Relaxed structures: AlAs0.3125P0.6875/AlP on AlAs0.125P0.875(110)

Each layer is strained to the substrate's lattice, and an alloy is one quasirandom cell.

Bulk AlAs0.3125P0.6875, strained in its (110) plane (16 Al, 5 As and 11 P atoms), relaxed in r2SCAN+rVV10:
32
Lattice="7.7626 0 0 0 10.978 0 0 0 7.845" pbc="T T T"
Al 3.879 5.54 0.933
Al 0.006 10.943 0.933
As 1.938 4.109 0.967
As 5.825 4.112 0.965
Al 0.003 5.567 0.979
P 1.942 9.602 0.966
P 5.82 9.602 0.966
Al 3.875 10.968 0.978
As 0.009 1.333 2.948
P 3.872 1.329 2.948
Al 5.779 2.711 2.944
Al 1.9 8.295 2.942
Al 5.864 8.286 2.947
Al 1.983 2.747 2.984
P 0.007 6.892 2.95
As 3.876 6.893 2.951
P 1.938 4.113 4.919
As 5.825 4.115 4.918
Al 0.041 5.531 4.905
P 1.942 9.602 4.918
P 5.82 9.601 4.917
Al 3.881 10.96 4.906
Al 3.84 5.503 4.951
Al 0 10.934 4.95
Al 1.937 2.702 6.824
P 0.009 1.335 6.858
P 3.873 1.331 6.858
Al 5.825 2.665 6.862
P 0.006 6.893 6.856
P 3.875 6.897 6.855
Al 1.944 8.25 6.864
Al 5.819 8.241 6.858

A superlattice of the two layers (64 Al, 10 As and 54 P atoms), relaxed in r2SCAN:
128
Lattice="7.7626 0 0 0 10.978 0 0 0 31.0998" pbc="T T T"
Al 3.88 5.547 0.937
Al 0.002 10.955 0.931
Al 3.878 0 0.995
As 1.938 4.114 0.985
As 5.825 4.116 0.964
Al 0.001 5.572 1.005
P 1.942 9.609 0.974
P 5.82 9.609 0.988
Al 5.779 2.714 2.946
As 0.009 1.337 2.953
P 3.871 1.334 2.965
Al 1.982 2.753 3
P 0.007 6.9 2.97
As 3.875 6.898 2.958
Al 1.901 8.304 2.954
Al 5.862 8.292 2.966
P 1.938 4.119 4.934
As 5.824 4.119 4.923
Al 0.041 5.536 4.92
P 1.942 9.608 4.93
P 5.82 9.608 4.933
Al 3.881 10.966 4.921
Al 3.84 5.509 4.961
Al 0 10.942 4.959
Al 1.938 2.71 6.839
P 0.008 1.342 6.87
P 3.873 1.339 6.87
Al 5.825 2.675 6.873
P 0.006 6.897 6.868
P 3.875 6.9 6.867
Al 5.819 8.247 6.871
Al 1.943 8.256 6.876
As 1.938 4.113 8.829
As 5.825 4.116 8.828
Al 3.879 5.546 8.792
Al 0.003 5.572 8.834
P 1.942 9.609 8.821
P 5.82 9.609 8.821
Al 0.005 10.95 8.792
Al 3.875 10.975 8.832
As 0.008 1.335 10.812
P 3.872 1.332 10.802
Al 1.983 2.748 10.845
Al 5.779 2.714 10.809
P 0.007 6.902 10.798
As 3.876 6.9 10.81
Al 1.901 8.304 10.798
Al 5.863 8.296 10.802
Al 0.041 5.533 12.743
P 1.939 4.117 12.777
As 5.825 4.118 12.785
Al 3.841 5.508 12.809
P 1.942 9.607 12.778
P 5.821 9.606 12.775
Al 0 10.948 12.825
Al 3.882 10.971 12.762
P 0.009 1.362 14.737
P 3.873 1.361 14.703
Al 1.939 2.74 14.708
P 0.007 6.868 14.698
P 3.874 6.87 14.733
Al 1.942 8.236 14.713
Al 5.821 8.223 14.699
Al 5.824 2.702 14.759
P 1.941 4.114 16.635
Al 0.001 5.48 16.628
Al 3.88 5.478 16.648
P 1.941 9.602 16.645
P 5.822 9.601 16.631
Al 3.879 10.966 16.637
P 5.822 4.115 16.654
Al 0.003 10.963 16.657
P -0.001 1.37 18.574
P 3.882 1.369 18.562
Al 1.94 2.736 18.563
Al 5.822 2.738 18.576
P 3.882 6.857 18.571
P 7.762 6.856 18.559
Al 1.941 8.221 18.568
Al 5.822 8.224 18.561
P 1.941 4.114 20.491
P 5.822 4.115 20.499
Al 0 5.482 20.491
Al 3.881 5.48 20.496
P 1.941 9.602 20.493
P 5.822 9.602 20.49
Al 0 10.968 20.496
Al 3.881 10.969 20.491
P 0 1.368 22.42
P 3.881 1.367 22.42
Al 1.94 2.735 22.417
Al 5.822 2.734 22.42
P 0 6.86 22.42
P 3.881 6.86 22.42
Al 1.941 8.226 22.421
Al 5.822 8.226 22.419
P 1.941 4.115 24.341
P 5.822 4.116 24.341
Al 0 5.482 24.348
Al 3.881 5.48 24.343
P 1.941 9.602 24.349
P 5.822 9.602 24.349
Al 0 10.969 24.344
Al 3.881 10.97 24.349
P 0 1.373 26.264
P 3.881 1.372 26.277
Al 1.94 2.74 26.268
Al 5.822 2.739 26.264
P 0 6.854 26.281
P 3.881 6.855 26.269
Al 1.941 8.221 26.273
Al 5.822 8.221 26.275
P 1.94 4.115 28.197
P 5.822 4.116 28.188
Al 0 5.484 28.218
Al 3.881 5.482 28.198
P 1.941 9.603 28.195
P 5.822 9.603 28.198
Al 0 10.962 28.18
Al 3.881 10.964 28.2
P 3.882 1.346 30.137
P 7.762 1.348 30.103
Al 1.939 2.705 30.097
Al 5.823 2.706 30.084
P 3.882 6.89 30.104
P 7.762 6.887 30.14
Al 1.942 8.245 30.133
Al 5.82 8.25 30.14
